Relaxed surfaces of Co3Pt5 (Cmmm)

Miller indices refer to the conventional cell with roughly a = 7.7 Å, b = 7.7 Å, c = 3.8 Å. A slab's termination, or an adsorbate's site, needn't be the most stable one. Unless it was free, the lattice is the bulk crystal's, which may come from another functional.

A (010) slab (9 Co and 15 Pt atoms, net moment 25 μB), relaxed in r2SCAN with the first 8 atoms held:
24
Lattice="3.8138 0 0 0 7.6192 0 0 0 23.8617" pbc="T T F"
Co 1.907 0 10.967
Pt 0 1.905 10.967
Co 1.907 3.81 10.967
Pt 0 5.714 10.967
Co 0 0 12.895
Pt 1.907 1.805 12.895
Pt 0 3.81 12.895
Pt 1.907 5.814 12.895
Pt 0 1.994 7.131
Pt 0 5.625 7.131
Co 1.907 0 7.188
Co 1.907 3.81 7.185
Pt 0 0 9.011
Pt 1.907 2.009 9.045
Co 0 3.81 9.02
Pt 1.907 5.61 9.045
Pt 0 1.917 14.822
Co 1.907 3.81 14.825
Pt 0 5.702 14.822
Co 1.907 0 14.917
Pt 0 0 16.729
Pt 1.907 2.004 16.715
Co 0 3.81 16.66
Pt 1.907 5.615 16.715

A (100) slab (9 Co and 15 Pt atoms, net moment 24.8 μB), relaxed in r2SCAN with the first 8 atoms held:
24
Lattice="3.8138 0 0 0 7.7133 0 0 0 23.8436" pbc="T T F"
Pt 1.907 3.857 10.92
Pt 0 1.928 11.019
Pt 0 5.785 11.019
Pt 1.907 0 11.119
Co 0 0 12.924
Co 1.907 1.928 12.924
Pt 0 3.857 12.924
Co 1.907 5.785 12.924
Pt 1.907 0 7.23
Pt 0 1.967 7.269
Pt 1.907 3.857 7.302
Pt 0 5.746 7.269
Co 1.907 1.933 9.041
Co 1.907 5.78 9.041
Pt 0 0 9.133
Co 0 3.857 9.076
Pt 1.907 0 14.71
Pt 0 1.927 14.838
Pt 0 5.786 14.838
Pt 1.907 3.857 15
Pt 0 0 16.746
Co 1.907 1.837 16.667
Co 0 3.857 16.652
Co 1.907 5.876 16.667

A (111) slab (12 Co and 20 Pt atoms, net moment 33.1 μB), relaxed in r2SCAN with the first 12 atoms held:
32
Lattice="5.421 0 0 0.0665 6.6278 0 0 0 25.9167" pbc="T T F"
Pt 4.152 4.342 11.05
Co 1.372 4.4 11.009
Pt 2.744 6.606 11.789
Pt 5.454 6.606 11.789
Pt 1.269 2.241 12.528
Co 4.049 2.184 12.568
Pt 2.71 4.389 13.348
Co 5.421 4.389 13.348
Co 1.372 6.595 14.128
Pt 4.152 6.537 14.169
Pt 2.677 2.173 14.908
Pt 5.388 2.173 14.908
Pt 2.685 0.117 7.237
Co 5.408 0.112 7.362
Co 1.353 2.21 8.014
Pt 4.168 2.186 7.951
Pt 2.711 4.387 8.558
Pt 5.448 4.397 8.608
Co 4.087 6.609 9.45
Pt 1.339 6.625 9.474
Pt 2.696 2.22 10.258
Co 5.389 2.2 10.269
Pt 1.272 4.435 15.604
Co 4.036 4.382 15.718
Pt 2.723 6.606 16.423
Co 5.448 6.561 16.409
Co 1.342 2.175 17.316
Pt 4.09 2.131 17.359
Pt 2.695 4.351 18.04
Pt 5.38 4.358 18.009
Co 4.081 6.504 18.576
Pt 1.237 6.626 18.632

A (001) slab (9 Co and 15 Pt atoms, net moment 24.8 μB), relaxed in r2SCAN with the first 8 atoms held:
24
Lattice="5.421 0 0 -0.0665 5.4206 0 0 0 23.7545" pbc="T T F"
Co 0 0 10.924
Pt 2.71 0 10.924
Pt -0.033 2.71 10.924
Pt 2.677 2.71 10.924
Pt 1.269 1.284 12.831
Co 4.049 1.355 12.831
Co 1.305 4.065 12.831
Pt 4.086 4.136 12.831
Pt 2.71 0 7.144
Pt -0.033 2.71 7.144
Pt 2.677 2.71 7.129
Co 0 0 7.186
Pt 1.253 1.269 9.021
Co 4.005 1.399 8.973
Co 1.35 4.021 8.973
Pt 4.101 4.152 9.021
Co 0 0 14.668
Pt 2.71 0 14.739
Pt -0.033 2.71 14.739
Pt 2.677 2.71 14.812
Pt 1.198 1.213 16.607
Co 4.016 1.387 16.61
Co 1.338 4.033 16.61
Pt 4.156 4.208 16.607

A (112) slab (18 Co and 30 Pt atoms, net moment 49.7 μB), relaxed in r2SCAN with the first 20 atoms held:
48
Lattice="5.421 0 0 0.133 11.4924 0 0 0 25.4628" pbc="T T F"
Pt 2.71 1.266 10.708
Co 5.421 1.266 10.708
Pt 1.335 5.8 11.134
Co 4.116 5.734 11.157
Pt 2.81 10.201 11.607
Pt 5.521 10.201 11.607
Pt 4.152 3.11 12.08
Co 1.372 3.177 12.057
Pt 2.777 7.645 12.507
Co 5.487 7.645 12.507
Pt 1.269 0.687 12.933
Co 4.049 0.62 12.956
Pt 2.744 5.088 13.406
Pt 5.454 5.088 13.406
Pt 4.219 9.489 13.879
Co 1.438 9.556 13.856
Pt 2.71 2.531 14.305
Co 5.421 2.531 14.305
Pt 1.335 7.066 14.732
Co 4.116 6.999 14.755
Pt 2.704 0.076 7.245
Co 5.358 0.017 7.36
Pt 2.806 8.924 8.039
Pt 5.518 8.907 8.063
Pt 4.176 1.893 8.503
Co 1.351 1.901 8.567
Pt 2.764 6.411 8.938
Co 5.482 6.399 8.984
Co 4.13 10.772 9.31
Pt 1.388 10.902 9.37
Pt 2.722 3.846 9.699
Pt 5.46 3.85 9.742
Co 1.473 8.296 10.202
Pt 4.237 8.198 10.318
Pt 2.832 11.491 15.247
Pt 5.537 11.47 15.179
Co 1.38 4.415 15.772
Pt 4.139 4.359 15.756
Co 5.487 8.87 16.03
Pt 2.784 8.921 16.07
Co 4.05 1.861 16.499
Pt 1.244 1.953 16.502
Pt 2.75 6.337 17.001
Pt 5.425 6.345 16.99
Pt 4.307 10.726 17.432
Co 1.49 10.852 17.392
Co 4.086 8.265 18.168
Pt 1.292 8.386 18.188

A (241) slab (21 Co and 35 Pt atoms, net moment 57.7 μB), relaxed in r2SCAN with the first 24 atoms held:
56
Lattice="6.6281 0 0 0.0097 10.7812 0 0 0 24.4549" pbc="T T F"
Pt 0.027 1.346 10.247
Co 0.03 4.041 10.247
Pt 0.032 6.737 10.247
Co 0.034 9.432 10.247
Pt 4.438 2.694 11.031
Pt 4.384 5.46 10.99
Co 4.443 8.085 11.031
Pt 4.503 10.71 11.072
Co 2.219 1.347 11.815
Pt 2.222 4.042 11.815
Co 2.224 6.738 11.815
Pt 2.227 9.433 11.815
Co 0 0 12.599
Pt 0.06 2.625 12.64
Pt 0.005 5.391 12.599
Pt 6.578 8.156 12.558
Pt 4.411 1.348 13.383
Co 4.414 4.043 13.383
Pt 4.416 6.739 13.383
Co 4.419 9.434 13.383
Pt 2.135 0.071 14.126
Co 2.194 2.696 14.167
Pt 2.254 5.321 14.208
Pt 2.199 8.087 14.167
Pt 2.195 1.412 7.205
Co 2.177 4.027 7.317
Pt 2.306 6.65 7.264
Co 2.157 9.415 7.35
Pt 6.608 0.019 7.893
Pt 0.084 5.298 7.925
Pt 0.047 8.076 7.873
Co 0.015 2.701 8.021
Co 4.483 1.42 8.559
Pt 4.452 4.072 8.574
Co 4.484 6.725 8.601
Pt 4.491 9.383 8.606
Pt 2.292 0.016 9.495
Pt 2.221 2.775 9.48
Co 2.244 5.403 9.502
Pt 2.353 8.004 9.567
Pt 6.562 4.037 14.907
Pt 6.549 9.446 14.889
Co 6.58 1.36 14.979
Co 6.606 6.758 14.968
Pt 4.31 2.79 15.751
Co 4.365 5.36 15.771
Pt 4.42 8.012 15.827
Pt 4.363 10.756 15.828
Co 2.117 4.022 16.436
Co 2.188 9.403 16.414
Pt 2.191 1.389 16.506
Pt 2.166 6.75 16.535
Co 0.023 8.07 17.106
Pt 0.023 2.693 17.216
Pt 6.59 5.427 17.18
Pt 0.092 10.726 17.182

A (510) slab (21 Co and 35 Pt atoms, net moment 58.2 μB), relaxed in r2SCAN with the first 21 atoms held:
56
Lattice="3.8138 0 0 0 19.6559 0 0 0 24.9607" pbc="T T F"
Co 1.907 17.026 10.474
Pt 0 9.09 10.847
Pt 0 18.918 10.847
Co 1.907 1.154 11.221
Pt 1.907 10.962 11.319
Co 0 3.045 11.595
Pt 0 12.873 11.595
Pt 1.907 14.784 11.871
Co 1.907 4.937 11.969
Pt 0 6.829 12.342
Pt 0 16.657 12.342
Co 1.907 8.721 12.716
Pt 1.907 18.529 12.814
Pt 0 0.784 13.09
Co 0 10.612 13.09
Pt 1.907 2.695 13.366
Co 1.907 12.504 13.464
Pt 0 4.568 13.837
Pt 0 14.396 13.837
Co 1.907 16.288 14.211
Pt 1.907 6.44 14.309
Co 0 0.16 7.315
Co 1.907 1.952 7.615
Pt 0 3.758 7.856
Pt 0 13.614 8.077
Co 1.907 5.558 8.272
Pt 1.907 15.46 8.386
Pt 0 17.335 8.61
Co 0 7.646 8.687
Pt 1.907 19.257 8.836
Co 1.907 9.52 9.057
Pt 0 11.27 9.263
Pt 0 1.534 9.414
Co 1.907 13.182 9.696
Pt 1.907 3.406 9.863
Pt 0 5.313 10.079
Co 0 15.167 10.111
Pt 1.907 7.223 10.304
Pt 0 8.325 14.583
Co 0 18.183 14.622
Pt 1.907 10.24 14.805
Co 1.907 0.4 15.044
Pt 0 2.302 15.306
Pt 0 12.161 15.369
Co 1.907 4.19 15.746
Pt 1.907 14.036 15.765
Pt 0 15.973 16.001
Co 0 6.161 16.107
Pt 1.907 17.828 16.343
Co 1.907 8.059 16.489
Pt 0 0.039 16.767
Pt 0 9.852 16.817
Co 1.907 11.617 16.977
Pt 1.907 1.992 17.186
Pt 0 3.932 17.49
Pt 1.907 5.844 17.707

A (110) slab (6 Co and 10 Pt atoms, net moment 16.9 μB), relaxed in r2SCAN with the first 8 atoms held:
16
Lattice="3.8138 0 0 0 5.421 0 0 0 23.7059" pbc="T T F"
Pt 1.907 4.152 9.749
Co 1.907 1.372 9.82
Pt 0 0.033 11.175
Pt 0 2.744 11.175
Co 1.907 4.116 12.531
Pt 1.907 1.335 12.601
Co 0 0.067 13.886
Pt 0 2.777 13.886
Pt 1.907 1.222 7.271
Co 1.907 4.079 7.26
Pt 0 2.755 8.344
Co 0 0.003 8.394
Pt 1.907 4.211 15.148
Co 1.907 1.455 15.315
Pt 0 0.122 16.47
Pt 0 2.752 16.532

A (421) slab (21 Co and 35 Pt atoms, net moment 57.9 μB), relaxed in r2SCAN with the first 24 atoms held:
56
Lattice="6.6281 0 0 0.0991 10.8474 0 0 0 24.4331" pbc="T T F"
Co 0 0 10.227
Co 0.025 2.712 10.227
Pt 0.05 5.424 10.227
Co 0.074 8.136 10.227
Pt 2.234 9.487 10.925
Pt 2.217 1.351 11.007
Pt 2.266 6.775 11.007
Pt 2.299 4.062 11.088
Co 4.434 2.702 11.786
Co 4.458 5.414 11.786
Pt 4.483 8.126 11.786
Co 4.508 10.837 11.786
Pt 6.568 1.341 12.484
Pt 6.65 4.053 12.566
Pt 0.104 6.764 12.647
Pt 6.7 9.476 12.566
Co 2.214 2.692 13.345
Co 2.239 5.404 13.345
Co 2.264 8.115 13.345
Pt 2.289 10.827 13.345
Pt 4.374 4.043 14.043
Pt 4.406 1.331 14.124
Pt 4.456 6.755 14.124
Pt 4.538 9.466 14.206
Pt 4.489 -0.001 7.21
Co 4.607 2.655 7.318
Co 4.554 5.362 7.313
Co 4.789 8.233 7.294
Pt 0.131 1.354 7.936
Pt 0.115 4.048 7.874
Pt 0.19 6.797 7.904
Pt 0.306 9.512 7.996
Pt 2.332 2.706 8.489
Co 2.311 0.028 8.609
Co 2.248 5.411 8.633
Co 2.323 8.151 8.608
Pt 4.382 6.788 9.339
Pt 4.447 4.063 9.5
Pt 4.513 9.498 9.499
Pt 4.493 1.356 9.582
Pt 0.06 2.68 14.866
Co 6.665 5.418 14.931
Co 0.107 8.086 14.885
Co 0.112 10.832 14.906
Pt 2.246 4.035 15.731
Pt 2.223 6.76 15.676
Pt 2.289 9.448 15.743
Pt 2.27 1.319 15.798
Co 4.457 2.697 16.376
Co 4.45 8.082 16.387
Co 4.514 10.833 16.387
Pt 4.417 5.409 16.486
Pt 6.466 1.286 17.14
Pt 6.548 4.047 17.15
Pt 6.559 6.784 17.116
Pt 6.535 9.449 17.066

A (310) slab (15 Co and 25 Pt atoms, net moment 41.4 μB), relaxed in r2SCAN with the first 16 atoms held:
40
Lattice="3.8138 0 0 0 12.181 0 0 0 25.6786" pbc="T T F"
Pt 1.907 11.616 10.634
Co 1.907 5.495 10.729
Pt 0 1.236 11.332
Co 0 7.326 11.332
Co 1.907 9.158 11.935
Pt 1.907 3.036 12.029
Pt 0 4.899 12.538
Pt 0 10.99 12.538
Pt 1.907 6.762 13.046
Co 1.907 0.64 13.141
Co 0 2.472 13.744
Pt 0 8.562 13.744
Co 1.907 4.303 14.347
Pt 1.907 10.363 14.442
Pt 0 0.044 14.95
Pt 0 6.135 14.95
Pt 1.907 0.457 7.331
Co 1.907 6.818 7.336
Pt 0 8.545 7.726
Pt 0 2.324 7.79
Pt 1.907 4.226 8.238
Co 1.907 10.282 8.272
Pt 0 6.061 8.845
Co 0 12.118 8.875
Co 1.907 1.843 9.5
Pt 1.907 7.899 9.669
Pt 0 3.711 10.131
Pt 0 9.78 10.131
Pt 1.907 1.866 15.445
Co 1.907 7.934 15.616
Pt 0 3.69 16.094
Co 0 9.758 16.146
Co 1.907 11.687 16.804
Pt 1.907 5.56 16.898
Pt 0 7.428 17.409
Pt 0 1.364 17.464
Co 1.907 3.085 17.824
Pt 1.907 9.265 17.831
Pt 0 11.072 18.346
Co 0 4.817 18.352
